Relaxed structures: Pnnm CuSe2(010) on Pn-3m Cu2O(110)

4 cells of CuSe2(010) on 3 of Cu2O(110), with [001] along [1-11]; the film is strained by +3.7% and −1.8% in the plane and −1.1% along its normal. The learned potential PET-MAD placed the film on the substrate, for up to three pairs of terminations. DFT then relaxed up to 6 Å on each side of the interface, with the rest of the substrate held and the rest of the film rigid, and the same atoms of each slab alone.

The interface (112 Cu, 48 O and 32 Se atoms), relaxed in r2SCAN+rVV10:
192
Lattice="4.2398 5.996 0 -8.4796 5.996 0 0 0 48" pbc="T T F"
Cu -2.422 3.002 6.527
Cu 1.818 3.002 6.527
Cu -2.422 8.998 6.527
O -4.191 3.002 7.18
O 0.049 3.002 7.18
O -6.235 6.001 7.209
O -1.995 6.001 7.209
O 2.245 6.001 7.209
O -4.191 8.998 7.18
Cu -0.877 1.411 7.338
Cu -5.115 4.595 7.342
Cu -0.875 4.595 7.342
Cu -5.117 7.407 7.338
Cu -0.877 7.407 7.338
Cu -5.115 10.591 7.342
Cu -7.337 6.001 8.656
Cu -3.097 6.001 8.656
Cu 1.143 6.001 8.656
Cu -3.316 2.997 8.843
Cu 0.923 2.997 8.843
Cu -3.316 8.993 8.843
Cu -1 1.518 10.199
O -2.087 3.004 10.223
Cu -5.236 4.486 10.194
Cu -0.996 4.486 10.194
O -8.429 6.001 10.156
O -4.189 6.001 10.156
O 0.05 6.001 10.156
Cu -5.24 7.514 10.199
Cu -1 7.514 10.199
O -6.327 9 10.223
O -2.087 9 10.223
Cu -5.236 10.482 10.194
Cu -3.18 2.998 11.678
Cu 1.06 2.998 11.678
Cu -7.42 5.996 11.678
Cu -3.18 5.996 11.678
Cu 1.06 5.996 11.678
Cu -3.18 8.994 11.678
Cu -1.06 1.499 13.177
O -4.24 2.998 13.177
O 0 2.998 13.177
Cu -5.3 4.497 13.177
Cu -1.06 4.497 13.177
Cu 3.18 4.497 13.177
O -6.36 5.996 13.177
O -2.12 5.996 13.177
O 2.12 5.996 13.177
Cu -5.3 7.495 13.177
Cu -1.06 7.495 13.177
O -4.24 8.994 13.177
Cu -3.18 2.998 14.676
Cu 1.06 2.998 14.676
Cu -7.42 5.996 14.676
Cu -3.18 5.996 14.676
Cu 1.06 5.996 14.676
Cu -3.18 8.994 14.676
O 0 0 16.175
Cu -1.06 1.499 16.175
O -2.12 2.998 16.175
O 2.12 2.998 16.175
Cu -5.3 4.497 16.175
Cu -1.06 4.497 16.175
Cu 3.18 4.497 16.175
O -4.24 5.996 16.175
O 0 5.996 16.175
Cu -5.3 7.495 16.175
Cu -1.06 7.495 16.175
O -2.12 8.994 16.175
Cu -3.18 2.998 17.674
Cu 1.06 2.998 17.674
Cu -7.42 5.996 17.674
Cu -3.18 5.996 17.674
Cu 1.06 5.996 17.674
Cu -3.18 8.994 17.674
Cu -1.06 1.499 19.173
O -4.24 2.998 19.173
O 0 2.998 19.173
Cu -5.3 4.497 19.173
Cu -1.06 4.497 19.173
Cu 3.18 4.497 19.173
O -6.36 5.996 19.173
O -2.12 5.996 19.173
O 2.12 5.996 19.173
Cu -5.3 7.495 19.173
Cu -1.06 7.495 19.173
O -4.24 8.994 19.173
Cu -3.18 2.998 20.672
Cu 1.06 2.998 20.672
Cu -7.42 5.996 20.672
Cu -3.18 5.996 20.672
Cu 1.06 5.996 20.672
Cu -3.18 8.994 20.672
O 0 0 22.171
Cu -1.06 1.499 22.171
O -2.12 2.998 22.171
O 2.12 2.998 22.171
Cu -5.3 4.497 22.171
Cu -1.06 4.497 22.171
Cu 3.18 4.497 22.171
O -4.24 5.996 22.171
O 0 5.996 22.171
Cu -5.3 7.495 22.171
Cu -1.06 7.495 22.171
O -2.12 8.994 22.171
Cu -3.18 2.998 23.67
Cu 1.06 2.998 23.67
Cu -7.42 5.996 23.67
Cu -3.18 5.996 23.67
Cu 1.06 5.996 23.67
Cu -3.18 8.994 23.67
Cu -1.021 4.495 25.13
O -6.357 5.967 25.146
O -2.036 6.022 25.088
Cu -5.311 7.474 25.135
Cu -0.997 7.535 25.14
O -4.274 8.985 25.124
Cu -1.047 1.491 25.198
O -4.159 3.022 25.215
O 0.013 2.984 25.17
Cu -5.263 4.489 25.164
Cu 3.16 4.494 25.156
O 2.119 6.003 25.163
Cu -3.187 6.048 26.51
Cu -7.463 5.958 26.624
Cu 0.93 6.049 26.567
Cu -3.234 9.056 26.639
Cu 1.05 2.945 26.688
Cu -3.137 2.947 26.759
Cu -5.353 4.541 27.967
O -4.276 6.038 27.961
O -0.259 6.044 27.977
Cu -5.405 7.473 27.99
Cu -1.25 7.604 28.031
Cu -5.356 10.382 28.024
Cu -1.237 4.471 28.077
O -2.231 9.132 28.127
O -4.282 11.889 28.12
Cu -1.122 1.426 28.17
O 2.038 2.932 28.191
O -2.159 2.924 28.28
Cu 1.119 5.556 29.123
Cu -2.913 6.098 29.328
Cu -7.114 5.741 29.388
Se -3.969 4.321 30.629
Se 0.044 1.65 30.763
Se 2.167 4.657 30.873
Se -1.988 7.552 30.867
Se -5.881 5.774 31.326
Cu -6.174 8.24 31.59
Cu -4.06 11.271 31.641
Cu -1.891 5.209 31.729
Cu 0.353 8.158 31.817
Se -3.759 8.755 32.013
Se -1.529 2.787 32.159
Se 0.516 5.761 32.25
Se 1.567 2.759 33.922
Se 3.719 5.782 33.94
Se -2.726 5.785 33.972
Se -0.588 8.816 33.977
Cu -0.826 2.234 34.632
Cu -2.987 8.232 34.556
Cu 1.263 5.236 34.656
Cu -5.033 5.196 34.775
Se -5.33 7.626 35.234
Se -3.178 10.646 35.241
Se -1.152 4.668 35.339
Se 1.006 7.699 35.328
Se -0.041 1.659 37.018
Se -4.28 4.657 37.018
Se 2.079 4.657 37.018
Se -2.161 7.655 37.018
Cu -1.883 5.214 37.758
Cu -6.123 8.212 37.758
Cu 0.237 8.212 37.758
Cu -4.003 11.21 37.758
Se -1.598 2.76 38.377
Se -5.837 5.758 38.377
Se 0.522 5.758 38.377
Se -3.718 8.756 38.377
Se 1.666 2.703 40.275
Se -2.574 5.701 40.275
Se 3.786 5.701 40.275
Se -0.454 8.699 40.275
Cu -0.829 2.217 40.623
Cu -5.069 5.215 40.623
Cu 1.291 5.215 40.623
Cu -2.949 8.213 40.623
Se -0.939 4.543 41.545
Se -5.179 7.541 41.545
Se 1.181 7.541 41.545
Se -3.059 10.539 41.545

The strained slab of Pnnm CuSe2(010) alone (16 Cu and 32 Se atoms), relaxed in r2SCAN+rVV10:
48
Lattice="4.2398 5.996 0 -8.4796 5.996 0 0 0 24" pbc="T T F"
Se 0.116 1.55 6.65
Se -4.124 4.548 6.651
Se 2.237 4.548 6.65
Se -2.003 7.546 6.65
Cu -1.894 5.22 7.552
Cu -6.134 8.218 7.552
Cu 0.226 8.219 7.551
Cu -4.014 11.216 7.552
Se -1.544 2.724 7.877
Se -5.784 5.722 7.879
Se 0.576 5.722 7.878
Se -3.663 8.72 7.878
Se 1.559 2.779 9.815
Se -2.681 5.777 9.815
Se 3.679 5.777 9.815
Se -0.561 8.775 9.814
Cu -0.845 2.23 10.442
Cu -5.085 5.228 10.443
Cu 1.275 5.228 10.441
Cu -2.965 8.226 10.441
Se -1.109 4.665 11.146
Se -5.349 7.663 11.146
Se 1.011 7.663 11.146
Se -3.229 10.661 11.146
Se -0.049 1.664 12.834
Se -4.289 4.662 12.834
Se 2.071 4.662 12.834
Se -2.169 7.66 12.834
Cu -1.891 5.219 13.573
Cu -6.131 8.217 13.573
Cu 0.229 8.217 13.573
Cu -4.011 11.215 13.573
Se -1.606 2.765 14.192
Se -5.846 5.763 14.192
Se 0.514 5.764 14.192
Se -3.726 8.761 14.192
Se 1.658 2.708 16.091
Se -2.582 5.706 16.091
Se 3.778 5.706 16.091
Se -0.462 8.704 16.091
Cu -0.837 2.222 16.438
Cu -5.077 5.22 16.438
Cu 1.282 5.22 16.438
Cu -2.957 8.218 16.438
Se -0.948 4.548 17.361
Se -5.187 7.546 17.361
Se 1.172 7.546 17.361
Se -3.068 10.544 17.361
